Relaxed structures from a DFT study of Ta on Y's site in YAl3N4 (Cm)

They can include metastable forms and reference structures, such as a clean host or a free molecule. Learned potentials proposed many of the starting structures, and made any amorphous part.

A periodic cell (Al27N36TaY8, charge +2), relaxed in HSE06:
72
Lattice="0 -9.8123 0 9.1326 0 5.0285 -8.6343 -4.9061 5.0669" pbc="T T T"
N 0.125 -8.364 1.201
N 0.124 -1.449 1.205
N 0.149 -4.905 1.32
Al 1.896 -8.203 2.066
Al 1.856 -4.904 2.079
Al 1.898 -1.605 2.067
Al -1.38 -8.207 2.435
Al -1.348 -4.908 2.418
Al -1.38 -1.608 2.436
N -1.215 -9.813 3.415
N -1.2 -6.569 3.383
N 4.71 -4.907 3.421
N -1.199 -3.246 3.382
N 4.75 -8.189 3.461
N 4.75 -1.626 3.461
N 1.29 -8.18 3.889
N 1.292 -4.903 3.94
N 1.291 -1.627 3.89
N -4.633 -9.809 3.967
N -4.644 -6.52 3.992
N -4.643 -3.287 3.992
Al 0.4 -9.81 4.44
Al 0.413 -6.543 4.419
Al 0.413 -3.265 4.42
Al -5.52 -11.444 4.482
Al -5.521 -8.176 4.482
Al 6.329 -8.122 4.506
Al 6.321 -4.904 4.453
Al 6.33 -1.686 4.506
Al -5.503 -4.903 4.551
Y 3.208 -8.161 5.039
Y -2.68 -6.528 5.045
Y 3.214 -4.907 5.04
Y -2.679 -3.285 5.045
Y 3.208 -1.651 5.04
Y -8.618 -11.448 5.061
Y -2.701 -9.813 5.05
Y -8.618 -8.171 5.061
N -2.568 -11.463 6.38
N 3.338 -9.812 6.36
N -2.568 -8.163 6.381
N 3.321 -6.524 6.418
N -2.513 -4.907 6.439
N 3.321 -3.289 6.418
N -5.844 -11.466 6.519
N 0.101 -9.811 6.484
N -5.845 -8.155 6.519
N 6.012 -8.168 6.497
N 0.121 -6.543 6.506
N -5.778 -4.904 6.545
N 6.008 -4.904 6.494
N 0.121 -3.266 6.506
N 6.011 -1.641 6.495
Al -0.862 -11.44 7.129
Al 5.034 -9.811 7.124
Al -0.862 -8.181 7.129
Al 5.04 -6.521 7.143
Al -0.792 -4.904 7.1
Al 5.04 -3.288 7.142
Al 1.844 -13.041 7.501
Al -4.031 -11.457 7.511
Al 1.865 -9.814 7.481
Al -4.031 -8.17 7.511
Al 1.844 -6.586 7.502
Al -4.006 -4.908 7.533
N 1.985 -11.435 8.491
N 1.984 -8.193 8.491
N 1.865 -4.907 8.665
N -1.402 -11.436 9.012
N -1.401 -8.183 9.012
N -1.24 -14.714 9.134
Ta 0.484 -4.907 10.069

A periodic cell (Al27N36TaY8), relaxed in HSE06:
72
Lattice="0 -9.8123 0 9.1326 0 5.0285 -8.6343 -4.9061 5.0669" pbc="T T T"
Y 0.034 -6.679 0.019
Y 0.034 -3.129 0.021
N 0.162 -8.444 1.321
N 0.153 -4.905 1.266
N 0.166 -1.368 1.322
Al 1.849 -8.252 2.091
Al 1.835 -4.905 2.06
Al 1.851 -1.556 2.092
Al -1.296 -11.379 2.449
Al -1.297 -8.245 2.448
Al -1.301 -4.907 2.4
N -1.17 -6.566 3.382
N 4.703 -4.907 3.44
N -1.17 -3.246 3.383
N -1.227 -9.813 3.515
N 4.774 -8.192 3.461
N 4.773 -1.621 3.461
N 1.302 -4.904 3.939
N -4.62 -9.809 3.981
N 1.328 -8.185 3.97
N -4.627 -6.526 3.997
N -4.627 -3.281 3.997
N 1.326 -1.62 3.97
Al 0.43 -6.55 4.434
Al 0.431 -3.257 4.433
Al -5.519 -11.442 4.496
Al 0.413 -9.809 4.5
Al -5.52 -8.178 4.496
Al 6.376 -8.123 4.482
Al 6.342 -4.903 4.465
Al 6.375 -1.685 4.483
Al -5.493 -4.904 4.566
Y -2.658 -6.549 5.025
Y -2.658 -3.262 5.023
Y -2.718 -9.812 5.099
Y 3.254 -8.167 5.058
Y 3.209 -4.907 5.061
Y 3.254 -1.646 5.059
N -2.565 -11.474 6.407
N 3.361 -9.813 6.383
N -2.566 -8.151 6.407
N 3.33 -6.53 6.432
N -2.528 -4.905 6.379
N 3.329 -3.284 6.432
N -5.838 -11.474 6.533
N 0.105 -9.81 6.523
N 6.037 -8.178 6.502
N -5.838 -8.146 6.534
N 0.109 -6.544 6.483
N 6.014 -4.904 6.511
N 0.113 -3.263 6.484
N 6.037 -1.631 6.5
N -5.728 -4.903 6.567
Al 5.066 -9.811 7.136
Al 5.058 -6.53 7.146
Al -0.813 -4.903 7.054
Al 5.057 -3.28 7.146
Al -0.858 -11.438 7.159
Al -0.859 -8.183 7.159
Al 1.835 -13.029 7.535
Al -4.042 -11.464 7.524
Al 1.881 -9.813 7.515
Al -4.042 -8.162 7.524
Al 1.836 -6.599 7.533
Al -3.991 -4.907 7.521
N 2.014 -11.416 8.497
N 2.012 -8.212 8.498
N 1.926 -4.911 8.585
N -1.405 -11.412 9.023
N -1.405 -8.206 9.023
N -1.307 -4.902 9.011
Ta 0.446 -4.905 9.839

A periodic cell (Al27N36TaY8, charge +1, net moment 1 μB), relaxed in HSE06:
72
Lattice="0 -9.8123 0 9.1326 0 5.0285 -8.6343 -4.9061 5.0669" pbc="T T T"
N 0.139 -8.416 1.267
N 0.144 -4.906 1.286
N 0.135 -1.395 1.264
Al 1.858 -8.233 2.074
Al 1.839 -4.904 2.065
Al 1.856 -1.574 2.073
Al -1.338 -11.394 2.436
Al -1.338 -8.231 2.437
Al -1.331 -4.906 2.404
N -1.189 -6.567 3.375
N 4.702 -4.907 3.424
N -1.189 -3.245 3.376
N -1.231 -9.812 3.471
N 4.755 -8.192 3.456
N 4.754 -1.623 3.456
N 1.302 -8.184 3.931
N 1.29 -4.903 3.935
N 1.3 -1.622 3.929
N -4.636 -9.809 3.971
N -4.642 -6.523 3.988
N -4.642 -3.282 3.988
Al 0.416 -6.547 4.422
Al 0.415 -3.26 4.421
Al -5.528 -11.444 4.486
Al 0.397 -9.809 4.472
Al -5.529 -8.175 4.485
Al 6.341 -8.122 4.492
Al 6.327 -4.904 4.453
Al 6.341 -1.685 4.492
Al -5.502 -4.903 4.555
Y 3.225 -8.165 5.044
Y -2.675 -6.54 5.027
Y 3.207 -4.905 5.043
Y -2.675 -3.273 5.026
Y 3.224 -1.646 5.043
Y -8.615 -11.524 5.076
Y -2.72 -9.813 5.074
Y -8.613 -8.101 5.077
N -2.573 -11.471 6.391
N 3.341 -9.812 6.37
N -2.574 -8.155 6.391
N 3.321 -6.525 6.417
N -2.528 -4.907 6.4
N 3.32 -3.286 6.417
N -5.851 -11.472 6.524
N 0.095 -9.81 6.504
N 6.019 -8.174 6.494
N -5.854 -8.148 6.523
N 0.11 -6.544 6.492
N 6.006 -4.904 6.498
N 0.111 -3.265 6.493
N 6.019 -1.634 6.495
N -5.757 -4.904 6.552
Al -0.867 -11.44 7.142
Al 5.043 -9.811 7.127
Al -0.867 -8.183 7.142
Al 5.044 -6.525 7.138
Al -0.811 -4.904 7.068
Al 5.044 -3.282 7.138
Al 1.836 -13.033 7.509
Al -4.045 -11.463 7.513
Al 1.865 -9.813 7.497
Al -4.045 -8.163 7.513
Al 1.836 -6.593 7.507
Al -4.008 -4.908 7.519
N 1.99 -11.427 8.491
N 1.99 -8.199 8.49
N 1.893 -4.906 8.612
N -1.409 -11.427 9.016
N -1.408 -8.191 9.016
N -1.284 -4.905 9.06
Ta 0.456 -4.904 9.928

A periodic cell (Al27N36TaY8, charge -2, net moment 2 μB), relaxed in HSE06:
72
Lattice="0 -9.8123 0 9.1326 0 5.0285 -8.6343 -4.9061 5.0669" pbc="T T T"
N 0.153 -4.915 1.283
N 0.079 -1.408 1.328
N 0.108 -8.388 1.386
Al 1.825 -8.303 2.14
Al 1.842 -4.908 2.083
Al 1.806 -1.48 2.114
Al -1.356 -4.911 2.383
Al -1.354 -11.397 2.475
N 2.901 -9.807 2.537
Al -1.351 -8.226 2.488
Al 4.743 -9.818 2.652
N -1.267 -6.522 3.406
N 4.774 -4.909 3.421
N -1.267 -3.289 3.394
N -1.3 -9.815 3.528
N 4.957 -8.125 3.518
N 4.939 -1.703 3.523
N -4.683 -9.804 3.912
N -4.647 -6.519 3.872
N -4.647 -3.287 3.871
N 1.138 -11.48 3.984
N 1.152 -8.13 4.007
N 1.275 -4.902 3.952
Al -5.73 -4.904 4.28
Al -5.545 -11.489 4.402
Al -5.544 -8.128 4.404
Al 0.335 -9.806 4.506
Al 6.508 -8.162 4.528
Al 0.34 -6.524 4.46
Al 6.412 -4.908 4.456
Al 0.339 -3.28 4.453
Al 6.489 -1.664 4.535
Y 3.203 -8.223 4.832
Y 3.183 -1.584 4.837
Ta -8.338 -4.849 4.938
Y -2.749 -6.512 5.046
Y 3.235 -4.904 5.01
Y -2.746 -3.308 5.042
Y -8.493 -11.591 5.074
Y -2.805 -9.815 5.075
Y -8.502 -8.07 5.099
N 3.354 -9.806 6.264
N 3.349 -6.609 6.273
N 3.334 -3.204 6.277
N -2.556 -11.47 6.369
N -2.562 -8.162 6.376
N 0.047 -6.57 6.445
N -2.534 -4.911 6.44
N 6.002 -4.905 6.433
N 0.047 -3.246 6.442
N 0.088 -9.81 6.507
N 6.067 -8.19 6.506
N -5.837 -8.131 6.542
N 6.054 -1.621 6.509
N -5.819 -11.483 6.554
Al -0.848 -11.441 7.131
Al 5.039 -9.809 7.064
Al -0.852 -8.185 7.133
Al 5.051 -6.569 7.051
Al 5.041 -3.241 7.051
Al -0.777 -4.907 7.15
Al 1.818 -6.614 7.337
Al 1.887 -9.803 7.418
Al 1.808 -3.206 7.366
Al -3.973 -11.471 7.542
Al -3.987 -8.161 7.541
N 1.79 -4.924 8.157
N 2.005 -11.411 8.386
N 1.99 -8.188 8.4
N -1.297 -11.418 9.026
N -1.292 -8.205 9.033
N -1.158 -4.93 9.072

A periodic cell (Al27N36TaY8, charge -4), relaxed in HSE06:
72
Lattice="0 -9.8123 0 9.1326 0 5.0285 -8.6343 -4.9061 5.0669" pbc="T T T"
N 0.16 -4.913 1.231
N 0.107 -8.418 1.356
N 0.102 -1.404 1.356
N 3.001 -9.817 1.776
Al 1.826 -8.292 2.029
Al 1.823 -1.529 2.028
Al 1.816 -4.912 2.065
Al -1.342 -11.385 2.433
Al -1.339 -8.253 2.432
Al -1.302 -4.913 2.361
N -1.204 -6.554 3.346
N -1.206 -3.27 3.346
N -1.271 -9.819 3.539
N 4.817 -8.155 3.524
N 4.667 -4.918 3.54
N 4.813 -1.683 3.527
N -4.681 -9.811 3.937
N 1.307 -8.202 3.944
N 1.281 -4.911 3.949
N 1.306 -1.619 3.943
N -4.482 -6.563 4.036
N -4.476 -3.246 4.036
N 7.31 -0.01 4.041
Al 0.385 -6.596 4.399
Al 0.383 -3.226 4.398
Al -5.528 -11.522 4.453
Al 0.386 -9.817 4.48
Al 6.438 -8.188 4.515
Al -5.533 -8.107 4.452
Al 6.362 -4.913 4.506
Al 6.436 -1.64 4.516
Al -5.618 -4.913 4.769
Y 3.237 -8.139 5.026
Y 3.232 -1.683 5.029
Y -8.507 -11.653 5.051
Y -2.815 -9.824 5.065
Y -8.504 -7.978 5.056
Y -2.547 -6.553 5.13
Y -2.544 -3.285 5.133
Y 3.149 -4.911 5.173
N -0.054 -12.919 6.291
N 3.359 -9.816 6.291
N -0.049 -6.728 6.293
N -2.633 -11.415 6.448
N -2.633 -8.232 6.448
N 0.082 -9.822 6.498
N 6.016 -8.19 6.526
N 3.339 -6.561 6.49
N -2.475 -4.922 6.493
N 6.013 -4.91 6.506
N 3.341 -3.263 6.491
N 6.014 -1.629 6.527
N -5.842 -11.465 6.555
N -5.845 -8.17 6.555
Al -0.895 -11.411 7.135
Al 5.035 -9.815 7.115
Al -0.894 -8.233 7.137
Al 5.081 -6.546 7.206
Al -0.674 -4.914 7.175
Al 5.084 -3.271 7.207
Al 1.869 -9.821 7.434
Al 1.763 -13.011 7.541
Al 1.755 -6.636 7.53
Al -4.074 -11.456 7.573
Al -4.077 -8.191 7.573
Al -3.914 -4.919 7.649
N 1.13 -4.915 7.791
N 2.031 -11.363 8.404
N 2.024 -8.279 8.404
N -1.367 -11.427 9.04
N -1.365 -8.212 9.042
Ta 0.805 -4.903 9.718

A periodic cell (Al27N36TaY8, charge -3, net moment 1 μB), relaxed in HSE06:
72
Lattice="0 -9.8123 0 9.1326 0 5.0285 -8.6343 -4.9061 5.0669" pbc="T T T"
N 0.15 -4.914 1.242
N 0.137 -8.423 1.336
N 0.136 -1.405 1.34
N 3.01 -9.82 1.769
Al 1.838 -8.291 2.062
Al 1.815 -4.913 2.065
Al 1.838 -1.533 2.067
Al -1.32 -11.382 2.429
Al -1.319 -8.256 2.426
Al -1.314 -4.914 2.371
N -1.205 -6.562 3.349
N -1.204 -3.264 3.348
N -1.246 -9.819 3.529
N 4.822 -8.157 3.516
N 4.663 -4.917 3.521
N 4.818 -1.68 3.517
N -4.672 -9.813 3.945
N 1.315 -8.201 3.949
N 1.281 -4.912 3.948
N -4.518 -13.076 4.05
N 1.314 -1.622 3.952
N 7.315 -0.01 4.05
N -4.53 -6.544 4.05
Al 0.388 -6.595 4.398
Al 0.389 -3.23 4.397
Al -5.521 -11.499 4.466
Al 0.397 -9.817 4.492
Al 6.431 -8.179 4.516
Al -5.523 -8.133 4.465
Al 6.345 -4.912 4.502
Al 6.428 -1.649 4.518
Al -5.574 -4.902 4.778
Y 3.249 -8.153 5.027
Y 3.246 -1.67 5.03
Y -8.538 -11.632 5.057
Y -2.79 -9.824 5.057
Y -8.539 -8.004 5.063
Y -2.566 -6.549 5.118
Y -2.558 -3.285 5.122
Y 3.158 -4.91 5.157
N -0.031 -12.917 6.302
N 3.358 -9.817 6.319
N -0.031 -6.726 6.303
N -2.628 -11.419 6.435
N -2.63 -8.226 6.433
N -5.846 -11.472 6.547
N 0.09 -9.82 6.512
N -5.85 -8.163 6.545
N 6.021 -8.187 6.531
N 3.329 -6.567 6.474
N -2.456 -4.92 6.485
N 5.997 -4.911 6.513
N 3.33 -3.257 6.478
N 6.021 -1.634 6.532
Al -0.898 -11.406 7.138
Al 5.046 -9.815 7.117
Al -0.9 -8.234 7.137
Al 5.061 -6.543 7.206
Al -0.66 -4.915 7.164
Al 5.065 -3.275 7.207
Al 1.722 -12.995 7.466
Al 1.878 -9.818 7.468
Al 1.718 -6.648 7.456
Al -4.07 -11.457 7.564
Al -4.072 -8.19 7.563
Al -3.9 -4.918 7.643
N 1.154 -4.915 7.813
N 2.026 -11.392 8.431
N 2.021 -8.245 8.433
N -1.381 -11.419 9.038
N -1.379 -8.216 9.039
Ta 0.744 -4.916 9.722

A periodic cell (Al27N36TaY8, charge -1, net moment 1 μB), relaxed in HSE06:
72
Lattice="0 -9.8123 0 9.1326 0 5.0285 -8.6343 -4.9061 5.0669" pbc="T T T"
Y 0.019 -6.714 0.023
Y 0.016 -3.085 0.025
N 0.147 -4.902 1.252
N 0.189 -8.427 1.378
N 0.192 -1.391 1.397
Al 1.826 -4.903 2.049
Al 1.865 -8.254 2.107
Al 1.87 -1.558 2.111
Al -1.29 -4.906 2.402
Al -1.292 -11.385 2.462
Al -1.29 -8.243 2.456
N -1.169 -6.561 3.391
N 4.702 -4.909 3.439
N -1.173 -3.255 3.398
N -1.224 -9.812 3.533
N 4.774 -8.187 3.45
N 4.78 -1.627 3.454
N 1.298 -4.905 3.932
N 1.346 -11.437 4
N -4.63 -9.807 3.984
N 1.345 -8.185 3.996
N -4.643 -6.523 3.989
N -4.646 -3.283 3.992
Al 6.422 -8.147 4.438
Al 0.43 -6.554 4.445
Al 0.431 -3.255 4.446
Al 6.433 -1.658 4.445
Al -5.531 -11.444 4.496
Al 0.424 -9.811 4.509
Al -5.533 -8.173 4.497
Al 6.346 -4.904 4.455
Al -5.54 -4.905 4.555
Y -2.673 -6.553 5.013
Y -2.677 -3.259 5.014
Y -2.727 -9.812 5.101
Y 3.278 -8.171 5.064
Y 3.203 -4.904 5.053
Y 3.281 -1.639 5.066
N -2.538 -4.907 6.345
N -2.563 -11.473 6.403
N 3.366 -9.81 6.398
N -2.564 -8.151 6.402
N 3.332 -6.525 6.424
N 3.331 -3.284 6.426
N -5.83 -11.469 6.532
N 0.109 -9.81 6.523
N -5.826 -8.152 6.535
N 6.043 -8.18 6.508
N 0.107 -6.545 6.468
N 6.019 -4.903 6.514
N 0.111 -3.261 6.467
N 6.041 -1.63 6.513
N -5.717 -4.905 6.571
Al 5.074 -9.81 7.142
Al 5.057 -6.528 7.14
Al -0.825 -4.901 7.052
Al 5.055 -3.28 7.143
Al -0.853 -11.44 7.153
Al -0.854 -8.182 7.152
Al 1.829 -13.047 7.539
Al -4.038 -11.464 7.524
Al 1.877 -9.812 7.522
Al -4.035 -8.162 7.527
Al 1.833 -6.577 7.538
Al -3.976 -4.909 7.518
N 2.002 -11.422 8.499
N 2.001 -8.203 8.498
N 1.892 -4.905 8.556
N -1.361 -4.899 8.92
N -1.408 -11.4 9.005
N -1.409 -8.222 9.002
Ta 0.392 -4.92 9.887

A periodic cell (Al27N36TaY8, net moment 2 μB), relaxed in HSE06:
72
Lattice="0 -9.8123 0 9.1326 0 5.0285 -8.6343 -4.9061 5.0669" pbc="T T T"
Y 0.006 -6.64 0.028
Y 0.006 -3.145 0.016
N 0.138 -8.4 1.319
N 0.13 -4.901 1.282
N 0.136 -1.432 1.372
Al 1.838 -8.235 2.091
Al 1.821 -4.902 2.067
Al 1.845 -1.584 2.102
Al -1.337 -8.233 2.447
Al -1.329 -4.906 2.418
Al -1.347 -11.401 2.467
N -1.198 -6.562 3.394
N 4.694 -4.911 3.436
N -1.203 -3.259 3.411
N -1.244 -9.81 3.506
N 4.737 -8.193 3.456
N 4.751 -1.625 3.454
N 1.28 -4.904 3.942
N -4.649 -9.81 3.981
N 1.3 -8.186 3.963
N -4.649 -6.525 3.99
N -4.651 -3.28 3.989
N 1.306 -1.627 3.977
Al 0.404 -6.549 4.445
Al -5.542 -11.446 4.492
Al 0.392 -9.812 4.497
Al -5.542 -8.173 4.493
Al 6.364 -8.163 4.466
Al -5.524 -4.904 4.545
Al 6.326 -4.907 4.462
Al 0.404 -3.261 4.453
Al 6.386 -1.643 4.463
Y -2.685 -6.545 5.032
Y 3.196 -4.906 5.05
Y -2.693 -3.269 5.04
Y -2.739 -9.814 5.093
Y 3.229 -8.168 5.059
Y 3.243 -1.639 5.053
N -2.582 -11.469 6.409
N 3.34 -9.813 6.388
N -2.579 -8.157 6.403
N 3.313 -6.525 6.424
N -2.55 -4.909 6.39
N 3.322 -3.282 6.416
N -5.858 -11.469 6.531
N 0.088 -9.813 6.522
N -5.85 -8.155 6.536
N 6.014 -8.178 6.504
N 0.094 -6.544 6.49
N 6.003 -4.905 6.509
N 0.096 -3.265 6.496
N 6.017 -1.631 6.506
N -5.774 -4.908 6.555
Al 5.045 -9.811 7.138
Al 5.04 -6.531 7.14
Al -0.841 -4.905 7.109
Al 5.044 -3.277 7.139
Al -0.873 -11.443 7.154
Al -0.871 -8.181 7.152
Al 1.829 -13.037 7.507
Al -4.057 -11.466 7.526
Al 1.858 -9.816 7.51
Al -4.048 -8.164 7.527
Al 1.821 -6.579 7.526
Al -4.019 -4.91 7.521
N 1.978 -11.432 8.5
N 1.985 -8.202 8.494
N 1.904 -4.885 8.563
N -1.416 -11.433 9.023
N -1.423 -8.2 9.016
N -1.322 -4.891 9.019
Ta 0.52 -4.958 9.959

A periodic cell (Al27N36TaY8, charge +2), relaxed in DD-RSH-CAM:
72
Lattice="0 -9.8123 0 9.1326 0 5.0285 -8.6343 -4.9061 5.0669" pbc="T T T"
N 0.123 -8.363 1.198
N 0.123 -1.451 1.202
N 0.146 -4.905 1.318
Al 1.895 -8.203 2.064
Al 1.851 -4.904 2.078
Al 1.896 -1.605 2.066
Al -1.378 -8.207 2.436
Al -1.345 -4.908 2.419
Al -1.379 -1.608 2.437
N -1.214 -9.813 3.415
N -1.198 -6.57 3.384
N 4.712 -4.907 3.425
N -1.197 -3.246 3.384
N 4.754 -8.19 3.463
N 4.754 -1.626 3.463
N 1.291 -8.181 3.887
N 1.291 -4.903 3.938
N 1.291 -1.626 3.888
N -4.634 -9.809 3.967
N -4.645 -6.519 3.992
N -4.644 -3.287 3.992
Al 0.398 -9.81 4.436
Al 0.413 -6.543 4.413
Al 0.413 -3.264 4.415
Al -5.521 -11.444 4.479
Al -5.522 -8.176 4.479
Al 6.33 -8.12 4.506
Al 6.321 -4.904 4.452
Al 6.331 -1.688 4.507
Al -5.503 -4.903 4.551
Y 3.209 -8.161 5.038
Y -2.68 -6.529 5.045
Y 3.212 -4.907 5.04
Y -2.68 -3.285 5.045
Y 3.209 -1.651 5.038
Y -8.617 -11.447 5.058
Y -2.702 -9.813 5.05
Y -8.617 -8.172 5.058
N -2.569 -11.463 6.379
N 3.337 -9.812 6.358
N -2.569 -8.164 6.38
N 3.319 -6.524 6.417
N -2.512 -4.906 6.437
N 3.319 -3.289 6.416
N -5.845 -11.465 6.522
N 0.1 -9.811 6.486
N -5.846 -8.155 6.522
N 6.01 -8.168 6.5
N 0.12 -6.544 6.51
N -5.778 -4.903 6.548
N 6.006 -4.904 6.499
N 0.12 -3.266 6.51
N 6.01 -1.641 6.499
Al -0.866 -11.44 7.128
Al 5.03 -9.811 7.124
Al -0.866 -8.182 7.129
Al 5.035 -6.52 7.143
Al -0.793 -4.904 7.098
Al 5.035 -3.289 7.143
Al 1.847 -13.039 7.501
Al -4.025 -11.457 7.514
Al 1.87 -9.814 7.481
Al -4.025 -8.171 7.514
Al 1.846 -6.589 7.501
Al -4 -4.908 7.534
N 1.988 -11.434 8.491
N 1.987 -8.194 8.491
N 1.865 -4.907 8.669
N -1.402 -11.435 9.012
N -1.401 -8.184 9.012
N -1.236 -14.714 9.136
Ta 0.485 -4.908 10.071

A periodic cell (Al27N36TaY8), relaxed in DD-RSH-CAM:
72
Lattice="0 -9.8123 0 9.1326 0 5.0285 -8.6343 -4.9061 5.0669" pbc="T T T"
Y 0.033 -3.13 0.019
N 0.16 -8.439 1.32
N 0.152 -4.904 1.268
N 0.164 -1.373 1.321
Al 1.846 -8.251 2.091
Al 1.831 -4.904 2.06
Al 1.848 -1.556 2.092
Al -1.298 -4.907 2.403
Al -1.292 -11.38 2.451
Al -1.294 -8.244 2.45
N -1.169 -6.566 3.386
N 4.706 -4.907 3.442
N -1.169 -3.246 3.387
N -1.223 -9.813 3.514
N 4.776 -8.192 3.461
N 4.775 -1.621 3.462
N 1.302 -4.903 3.939
N -4.62 -9.809 3.979
N 1.328 -8.185 3.969
N -4.628 -6.525 3.996
N -4.628 -3.281 3.996
N 1.326 -1.62 3.969
Al 0.43 -6.551 4.431
Al 0.431 -3.257 4.431
Al -5.52 -11.442 4.492
Al 0.412 -9.809 4.497
Al -5.52 -8.178 4.492
Al 6.376 -8.121 4.479
Al 6.342 -4.903 4.462
Al 6.375 -1.686 4.481
Al -5.494 -4.904 4.564
Y -2.66 -6.549 5.026
Y -2.66 -3.262 5.025
Y -8.601 -11.584 5.084
Y -2.717 -9.812 5.096
Y 3.254 -8.167 5.057
Y 3.209 -4.907 5.06
Y 3.253 -1.646 5.058
N -2.566 -11.472 6.404
N 3.36 -9.813 6.381
N -2.567 -8.153 6.405
N 3.329 -6.531 6.429
N -2.528 -4.905 6.38
N 3.328 -3.284 6.43
N -5.838 -11.473 6.535
N 0.104 -9.81 6.526
N 6.035 -8.178 6.505
N -5.838 -8.147 6.536
N 0.108 -6.544 6.486
N 6.013 -4.904 6.515
N 0.112 -3.263 6.487
N 6.035 -1.631 6.504
N -5.731 -4.903 6.57
Al 5.062 -9.811 7.135
Al 5.053 -6.529 7.146
Al -0.815 -4.903 7.054
Al 5.053 -3.281 7.146
Al -0.862 -11.438 7.158
Al -0.863 -8.183 7.158
Al 1.84 -13.027 7.535
Al -4.036 -11.464 7.525
Al 1.886 -9.813 7.515
Al -4.036 -8.163 7.525
Al 1.84 -6.601 7.533
Al -3.989 -4.907 7.521
N 2.016 -11.415 8.497
N 2.014 -8.212 8.498
N 1.926 -4.911 8.587
N -1.406 -11.412 9.023
N -1.406 -8.206 9.022
N -1.303 -4.902 9.012
Ta 0.447 -4.905 9.839

A periodic cell (Al27N36TaY8, charge -1, net moment 1 μB), relaxed in DD-RSH-CAM:
72
Lattice="0 -9.8123 0 9.1326 0 5.0285 -8.6343 -4.9061 5.0669" pbc="T T T"
Y 0.021 -6.711 0.019
Y 0.018 -3.089 0.023
N 0.146 -4.902 1.256
N 0.185 -8.418 1.377
N 0.188 -1.4 1.395
Al 1.86 -8.253 2.105
Al 1.823 -4.903 2.05
Al 1.864 -1.558 2.11
Al -1.288 -4.906 2.407
Al -1.288 -11.387 2.465
Al -1.286 -8.242 2.459
N 4.775 -8.187 3.449
N -1.169 -6.56 3.396
N 4.704 -4.909 3.44
N -1.172 -3.256 3.404
N -1.22 -9.812 3.532
N 4.78 -1.628 3.453
N 1.299 -4.905 3.934
N 1.344 -11.437 3.999
N -4.628 -9.807 3.983
N 1.344 -8.184 3.995
N -4.642 -6.523 3.989
N -4.645 -3.283 3.992
Al 6.42 -8.147 4.433
Al 0.428 -6.553 4.444
Al 0.43 -3.256 4.444
Al 6.429 -1.658 4.44
Al -5.53 -11.444 4.493
Al 0.424 -9.81 4.508
Al -5.532 -8.173 4.493
Al 6.346 -4.903 4.452
Al -5.541 -4.905 4.551
Y -2.674 -6.552 5.016
Y -2.677 -3.26 5.017
Y -2.724 -9.812 5.097
Y 3.277 -8.171 5.062
Y 3.204 -4.904 5.053
Y 3.279 -1.64 5.064
N -2.538 -4.907 6.348
N -2.564 -11.47 6.402
N 3.366 -9.81 6.394
N -2.564 -8.154 6.4
N 3.332 -6.527 6.42
N 3.33 -3.283 6.423
N -5.83 -11.467 6.534
N 0.108 -9.81 6.526
N -5.827 -8.153 6.537
N 6.042 -8.18 6.512
N 0.106 -6.544 6.471
N 6.018 -4.903 6.518
N 0.11 -3.261 6.469
N 6.04 -1.63 6.517
N -5.722 -4.905 6.574
Al 5.071 -9.81 7.14
Al 5.053 -6.528 7.14
Al -0.827 -4.901 7.056
Al 5.051 -3.28 7.143
Al -0.856 -11.44 7.152
Al -0.858 -8.182 7.151
Al 1.833 -13.048 7.541
Al -4.033 -11.463 7.524
Al 1.883 -9.812 7.522
Al -4.03 -8.163 7.527
Al 1.838 -6.577 7.539
Al -3.977 -4.909 7.518
N 2.007 -11.421 8.498
N 2.005 -8.204 8.498
N 1.896 -4.906 8.554
N -1.358 -4.899 8.923
N -1.409 -11.4 9.005
N -1.41 -8.22 9.003
Ta 0.395 -4.92 9.889

A periodic cell (Al27N36TaY8, charge -2, net moment 2 μB), relaxed in DD-RSH-CAM:
72
Lattice="0 -9.8123 0 9.1326 0 5.0285 -8.6343 -4.9061 5.0669" pbc="T T T"
N 0.152 -4.915 1.283
N 0.088 -1.412 1.331
N 0.114 -8.386 1.386
Al 1.837 -4.908 2.084
Al 1.806 -1.48 2.129
Al 1.823 -8.305 2.154
Al -1.35 -4.91 2.388
Al -1.347 -11.396 2.471
Al -1.344 -8.227 2.484
N 2.895 -9.807 2.553
Al 4.735 -9.818 2.653
N -1.264 -6.523 3.409
N 4.78 -4.909 3.424
N -1.264 -3.288 3.398
N -1.294 -9.815 3.526
N 4.952 -8.125 3.519
N 4.935 -1.701 3.523
N -4.68 -9.804 3.911
N -4.645 -6.524 3.864
N -4.646 -3.282 3.863
N 1.139 -11.481 3.994
N 1.151 -8.13 4.015
N 1.273 -4.903 3.952
Al -5.72 -4.904 4.262
Al -5.545 -11.487 4.394
Al -5.545 -8.13 4.396
Al 0.334 -9.807 4.507
Al 6.503 -8.16 4.522
Al 0.34 -6.526 4.46
Al 6.413 -4.908 4.455
Al 0.339 -3.279 4.453
Al 6.486 -1.663 4.528
Y 3.201 -8.223 4.838
Y 3.184 -1.585 4.841
Ta -8.336 -4.85 4.929
Y -2.752 -6.512 5.045
Y 3.235 -4.904 5.005
Y -2.749 -3.307 5.042
Y -8.497 -11.593 5.076
Y -2.802 -9.815 5.071
Y -8.504 -8.069 5.1
N 3.355 -9.807 6.268
N 3.348 -6.605 6.272
N 3.334 -3.208 6.276
N -2.557 -11.468 6.367
N -2.562 -8.163 6.373
N 0.044 -6.568 6.448
N -2.544 -4.91 6.438
N 6.004 -4.905 6.435
N 0.044 -3.248 6.445
N 0.086 -9.81 6.511
N 6.069 -8.19 6.504
N -5.836 -8.132 6.548
N 6.057 -1.621 6.507
N -5.82 -11.483 6.56
Al 5.05 -6.571 7.046
Al 5.041 -3.239 7.046
Al -0.852 -11.441 7.129
Al 5.04 -9.809 7.062
Al -0.855 -8.185 7.131
Al -0.788 -4.907 7.146
Al 1.818 -6.612 7.336
Al 1.889 -9.805 7.421
Al 1.809 -3.207 7.362
Al -3.966 -11.47 7.545
Al -3.979 -8.162 7.544
N 1.797 -4.923 8.157
N 2.005 -11.414 8.387
N 1.991 -8.187 8.4
N -1.299 -11.418 9.025
N -1.294 -8.204 9.031
N -1.162 -4.928 9.067
